Relaxed structures: Im-3m Ta(100) on P4/ncc Sr3SiO5(101)

8 cells of Ta(100) on 1 of Sr3SiO5(101), with [001] along [010]; the film is strained by +4.8% and −2.8% in the plane and −1.0% along its normal. The learned potential PET-MAD placed the film on the substrate, for up to three pairs of terminations. DFT then relaxed up to 6 Å on each side of the interface, with the rest of the substrate held and the rest of the film rigid, and the same atoms of each slab alone.

The interface (O70Si14Sr42Ta56), relaxed in r2SCAN+rVV10:
182
Lattice="6.9025 0 0 0 12.8065 0 0 0 44.8" pbc="T T F"
O 0.039 10.204 7.031
O 4.913 7.38 7.115
O 1.435 1.945 7.224
Sr 4.877 10.963 7.516
O 6.032 0.419 7.809
Sr 1.24 4.508 7.762
O 2.392 6.673 7.777
Sr 0.262 8.153 7.885
O 6.032 3.084 8.024
Si 3.61 7.797 7.988
O 3.035 9.324 7.997
Si 0.074 1.722 8.095
Sr 3.732 1.694 8.232
Sr 1.332 11.625 8.19
Sr 4.837 5.219 8.496
O 3.433 12.399 9.199
O 2.819 3.827 9.442
O 4.115 7.47 9.532
O 0.599 1.483 9.642
O 0.006 5.536 9.553
O 5.654 10.284 9.832
O 0.731 8.526 10.499
Sr 2.15 6.468 10.557
Sr 5.641 12.787 10.553
Sr 3.366 9.832 10.714
O 4.463 2.217 10.771
O 0.984 11.162 10.845
Si 3.455 3.498 10.929
Si 6.835 9.906 10.883
Sr 6.849 3.432 11.028
Sr 2.138 0.495 11.292
O 4.251 4.858 11.333
Sr 5.6 7.003 11.332
O 2.375 3.058 12.077
O 3.451 7.875 12.232
O 6.178 9.651 12.373
O 4.176 12.027 12.395
O 0 0.997 12.535
O 1.076 5.813 12.69
Sr 4.731 1.924 13.461
O 6.178 3.948 13.467
Sr 1.28 8.327 13.461
Si 0 5.366 13.837
Sr 3.451 5.429 13.797
O 2.375 10.541 13.763
Si 3.451 11.769 13.837
O 5.826 6.595 13.911
Sr 0 11.706 13.878
O 2.726 0.381 14.207
Sr 1.28 2.405 14.213
Sr 4.731 8.808 14.213
O 4.527 11.322 14.984
O 3.451 3.332 15.139
O 0.725 5.108 15.28
O 2.726 7.484 15.301
O 0 9.26 15.442
O 5.826 1.27 15.598
Sr 5.623 3.784 16.369
Sr 2.172 10.187 16.369
O 0.725 12.211 16.374
Si 0 0.823 16.744
Sr 3.451 0.886 16.704
O 4.527 5.997 16.67
Si 3.451 7.226 16.744
O 1.076 2.051 16.819
Sr 0 7.163 16.785
Sr 2.172 4.265 17.12
O 4.176 8.644 17.114
Sr 5.623 10.668 17.12
O 2.375 6.779 17.891
O 3.451 11.595 18.046
O 6.178 0.565 18.187
O 4.176 2.941 18.209
O 0 4.717 18.35
O 1.076 9.534 18.505
Sr 4.731 5.644 19.276
O 6.178 7.668 19.281
Sr 1.28 12.048 19.276
O 2.375 1.454 19.577
Sr 3.451 9.15 19.611
Sr 0 2.62 19.692
Si 3.451 2.683 19.651
Si 0 9.086 19.651
O 5.826 10.315 19.726
O 2.726 4.101 20.021
Sr 1.28 6.125 20.027
Sr 4.731 12.528 20.027
O 4.527 2.236 20.798
O 3.451 7.052 20.953
O 0.725 8.828 21.094
O 2.726 11.204 21.116
O 6.884 0.207 21.166
O 5.882 5.014 21.482
Sr 2.106 1.021 22.243
O 0.764 3.113 22.169
Sr 5.578 7.509 22.264
Sr 3.468 4.568 22.478
Sr 6.831 10.923 22.543
Si 0.059 4.517 22.61
O 4.447 9.664 22.565
Si 3.402 10.917 22.584
O 1.154 5.722 22.768
Sr 5.635 1.59 22.899
Sr 2.192 8.027 22.889
O 4.22 12.288 22.984
O 2.204 10.517 23.596
O 0.463 0.254 24.025
O 3.458 2.441 23.964
O 3.926 6.557 23.97
O 6.276 4.228 24.066
O 6.846 8.469 24.146
Sr 1.402 2.966 25.248
Sr 0.399 6.364 25.434
Sr 4.784 9.327 25.44
Sr 3.88 0.119 25.502
Si 0.229 0.193 25.635
Si 3.653 6.521 25.577
Sr 1.197 9.78 25.741
Sr 4.74 3.522 25.873
O 2.855 5.124 25.944
O 2.631 7.761 25.948
O 6.052 1.399 25.995
O 6.396 11.571 26.02
O 1.656 0.705 26.25
O 5.09 6.89 26.261
O 3.2 10.886 26.39
Ta 2.37 4.583 28.179
Ta 2.333 1.404 28.266
Ta 6.08 1.525 28.297
Ta 5.795 7.648 28.288
Ta 2.615 7.803 28.298
Ta 2.709 11.073 28.267
Ta 6.051 11.111 28.268
Ta 6.259 4.535 28.505
Ta 0.816 9.419 29.641
Ta 4.221 3.004 29.73
Ta 4.313 12.681 29.74
Ta 4.202 6.159 29.787
Ta 0.859 6.288 29.774
Ta 4.317 9.432 29.755
Ta 0.787 12.596 29.807
Ta 0.874 2.971 29.934
Ta 2.57 1.379 31.445
Ta 5.99 7.825 31.415
Ta 2.536 7.859 31.425
Ta 2.56 11.003 31.423
Ta 5.994 11.004 31.396
Ta 5.959 1.41 31.467
Ta 2.54 4.633 31.462
Ta 5.983 4.633 31.461
Ta 0.808 3.021 33.097
Ta 4.259 3.021 33.097
Ta 0.808 6.223 33.097
Ta 4.259 6.223 33.097
Ta 0.808 9.425 33.097
Ta 4.259 9.425 33.097
Ta 0.808 12.626 33.097
Ta 4.259 12.626 33.097
Ta 2.534 1.421 34.745
Ta 5.985 1.421 34.745
Ta 2.534 4.622 34.745
Ta 5.985 4.622 34.745
Ta 2.534 7.824 34.745
Ta 5.985 7.824 34.745
Ta 2.534 11.025 34.745
Ta 5.985 11.025 34.745
Ta 0.804 3.018 36.407
Ta 4.256 3.018 36.407
Ta 0.804 6.22 36.407
Ta 4.256 6.22 36.407
Ta 0.804 9.421 36.407
Ta 4.256 9.421 36.407
Ta 0.804 12.623 36.407
Ta 4.256 12.623 36.407
Ta 2.527 1.419 37.831
Ta 5.979 1.419 37.831
Ta 2.527 4.621 37.831
Ta 5.979 4.621 37.831
Ta 2.527 7.823 37.831
Ta 5.979 7.823 37.831
Ta 2.527 11.024 37.831
Ta 5.979 11.024 37.831

The strained slab of Im-3m Ta(100) alone (Ta56), relaxed in r2SCAN+rVV10:
56
Lattice="6.9025 0 0 0 12.8065 0 0 0 23.04" pbc="T T F"
Ta 2.572 1.442 6.771
Ta 6.024 1.442 6.77
Ta 2.571 4.644 6.77
Ta 6.024 4.644 6.77
Ta 2.571 7.845 6.771
Ta 6.024 7.845 6.77
Ta 2.572 11.047 6.77
Ta 6.024 11.047 6.77
Ta 0.846 3.043 8.196
Ta 4.298 3.043 8.196
Ta 0.847 6.245 8.197
Ta 4.298 6.245 8.196
Ta 0.846 9.446 8.196
Ta 4.298 9.446 8.196
Ta 0.847 12.648 8.196
Ta 4.298 12.648 8.196
Ta 2.572 1.443 9.842
Ta 6.024 1.443 9.842
Ta 2.572 4.644 9.842
Ta 6.024 4.644 9.842
Ta 2.572 7.846 9.842
Ta 6.024 7.846 9.842
Ta 2.572 11.048 9.842
Ta 6.024 11.047 9.842
Ta 0.847 3.044 11.519
Ta 4.298 3.044 11.519
Ta 0.847 6.246 11.519
Ta 4.298 6.246 11.519
Ta 0.847 9.447 11.519
Ta 4.298 9.447 11.519
Ta 0.847 12.649 11.519
Ta 4.298 12.649 11.519
Ta 2.573 1.443 13.167
Ta 6.024 1.443 13.167
Ta 2.573 4.645 13.167
Ta 6.024 4.645 13.167
Ta 2.573 7.847 13.167
Ta 6.024 7.847 13.167
Ta 2.573 11.048 13.167
Ta 6.024 11.048 13.167
Ta 0.844 3.041 14.829
Ta 4.295 3.041 14.829
Ta 0.844 6.242 14.829
Ta 4.295 6.242 14.829
Ta 0.844 9.444 14.829
Ta 4.295 9.444 14.829
Ta 0.844 12.646 14.829
Ta 4.295 12.646 14.829
Ta 2.567 1.442 16.253
Ta 6.018 1.442 16.253
Ta 2.567 4.644 16.253
Ta 6.018 4.644 16.253
Ta 2.567 7.845 16.253
Ta 6.018 7.845 16.253
Ta 2.567 11.047 16.253
Ta 6.018 11.047 16.253

The interface (O70Si14Sr42Ta56), relaxed in r2SCAN+rVV10:
182
Lattice="6.9025 0 0 0 12.8065 0 0 0 44.8" pbc="T T F"
O 3.534 3.871 6.96
O 4.79 8.494 7.201
O 1.488 1.2 7.332
Sr 1.462 4.569 7.486
O 2.409 6.963 7.791
Sr 4.686 11.008 7.834
O 5.939 0.323 7.952
Sr 3.76 1.854 8.03
Si 3.482 8.158 8.123
Si 0.165 1.524 8.195
O 6.424 3.02 8.177
O 2.616 9.567 8.33
Sr 4.738 5.146 8.367
Sr 0.108 8.036 8.391
Sr 1.379 11.719 8.601
O 6.867 5.875 9.433
O 3.454 12.253 9.438
O 4.155 7.676 9.556
O 2.54 3.96 9.686
O 0.629 1.247 9.766
O 5.985 10.261 9.752
Sr 2.205 6.45 10.618
Sr 5.593 0.062 10.671
O 4.439 2.294 10.751
O 0.827 8.516 10.756
Sr 0.039 3.459 10.885
Si 3.406 3.544 11.003
Si 0.044 9.915 11.048
Sr 3.406 9.89 10.984
O 1.066 11.172 11.133
O 4.243 4.891 11.405
Sr 5.581 6.952 11.411
Sr 2.171 0.564 11.463
O 2.375 3.058 12.175
O 3.451 7.875 12.33
O 6.178 9.651 12.471
O 4.176 12.027 12.493
O 0 0.997 12.634
O 1.076 5.813 12.789
Sr 4.731 1.924 13.56
O 6.178 3.948 13.565
Sr 1.28 8.327 13.56
Si 0 5.366 13.935
Sr 3.451 5.429 13.895
O 2.375 10.541 13.861
Si 3.451 11.769 13.935
O 5.826 6.595 14.01
Sr 0 11.706 13.976
O 2.726 0.381 14.306
Sr 1.28 2.405 14.311
Sr 4.731 8.808 14.311
O 4.527 11.322 15.082
O 3.451 3.332 15.237
O 0.725 5.108 15.378
O 2.726 7.484 15.4
O 0 9.26 15.541
O 5.826 1.27 15.696
Sr 5.623 3.784 16.467
Sr 2.172 10.187 16.467
O 0.725 12.211 16.472
Si 0 0.823 16.842
Sr 3.451 0.886 16.802
O 4.527 5.997 16.768
Si 3.451 7.226 16.842
O 1.076 2.051 16.917
Sr 0 7.163 16.883
Sr 2.172 4.265 17.218
O 4.176 8.644 17.213
Sr 5.623 10.668 17.218
O 2.375 6.779 17.989
O 3.451 11.595 18.144
O 6.178 0.565 18.285
O 4.176 2.941 18.307
O 0 4.717 18.448
O 1.076 9.534 18.603
Sr 4.731 5.644 19.374
O 6.178 7.668 19.379
Sr 1.28 12.048 19.374
O 2.375 1.454 19.675
Si 3.451 2.683 19.75
Si 0 9.086 19.75
Sr 3.451 9.15 19.709
Sr 0 2.62 19.79
O 5.826 10.315 19.824
O 2.726 4.101 20.12
Sr 1.28 6.125 20.125
Sr 4.731 12.528 20.125
O 4.527 2.236 20.896
O 3.451 7.052 21.051
O 0.725 8.828 21.192
O 2.726 11.204 21.214
O 0.005 0.188 21.309
O 5.938 5.058 21.474
O 0.791 3.137 22.224
Sr 2.172 1.067 22.283
Sr 5.584 7.516 22.295
Sr 3.517 4.569 22.611
O 4.462 9.674 22.62
Si 0.032 4.514 22.653
Sr 6.84 10.921 22.722
Si 3.449 10.951 22.662
O 1.114 5.713 22.938
Sr 5.681 1.574 22.986
Sr 2.183 8.033 22.997
O 4.264 12.337 22.966
O 2.371 10.608 23.841
O 3.48 2.38 24.042
O 6.08 4.151 23.991
O 3.96 6.621 24.05
O 6.848 8.536 24.195
O 0.785 0.619 24.261
Sr 1.322 2.936 25.21
Sr 4.785 9.3 25.321
O 6.159 11.47 25.263
Sr 3.684 0.015 25.523
Sr 0.308 6.375 25.462
Si 3.594 6.52 25.646
Si 0.181 12.77 25.637
Sr 4.699 3.4 25.923
O 2.854 5.082 25.941
Sr 1.146 9.799 25.905
O 2.509 7.723 25.959
O 6.099 1.177 26.213
O 5.003 6.947 26.365
O 1.498 12.278 26.497
O 0.181 4.383 26.794
Ta 2.06 4.569 28.113
Ta 5.844 1.367 28.412
Ta 2.296 7.703 28.351
Ta 5.548 7.668 28.383
Ta 2.214 11.326 28.398
Ta 2.213 1.561 28.476
Ta 6.011 4.63 28.47
Ta 5.55 11.035 28.477
Ta 0.519 9.402 29.666
Ta 3.999 3.076 29.773
Ta 3.908 9.398 29.789
Ta 3.895 6.143 29.854
Ta 0.546 6.276 29.916
Ta 3.97 12.684 29.872
Ta 0.542 3.015 30.024
Ta 0.469 12.632 29.966
Ta 2.268 1.429 31.548
Ta 5.641 1.432 31.538
Ta 5.673 4.642 31.549
Ta 5.661 7.839 31.491
Ta 2.219 7.88 31.471
Ta 2.214 10.995 31.499
Ta 5.672 10.973 31.491
Ta 2.249 4.665 31.568
Ta 0.497 3.03 33.181
Ta 3.948 3.03 33.181
Ta 0.497 6.231 33.181
Ta 3.948 6.231 33.181
Ta 0.497 9.433 33.181
Ta 3.948 9.433 33.181
Ta 0.497 12.635 33.181
Ta 3.948 12.635 33.181
Ta 2.223 1.429 34.829
Ta 5.674 1.429 34.829
Ta 2.223 4.631 34.829
Ta 5.674 4.631 34.829
Ta 2.223 7.832 34.829
Ta 5.674 7.832 34.829
Ta 2.223 11.034 34.829
Ta 5.674 11.034 34.829
Ta 0.494 3.026 36.491
Ta 3.945 3.026 36.491
Ta 0.494 6.228 36.491
Ta 3.945 6.228 36.491
Ta 0.494 9.43 36.491
Ta 3.945 9.43 36.491
Ta 0.494 12.631 36.491
Ta 3.945 12.631 36.491
Ta 2.217 1.428 37.915
Ta 5.668 1.428 37.915
Ta 2.217 4.629 37.915
Ta 5.668 4.629 37.915
Ta 2.217 7.831 37.915
Ta 5.668 7.831 37.915
Ta 2.217 11.033 37.915
Ta 5.668 11.033 37.915
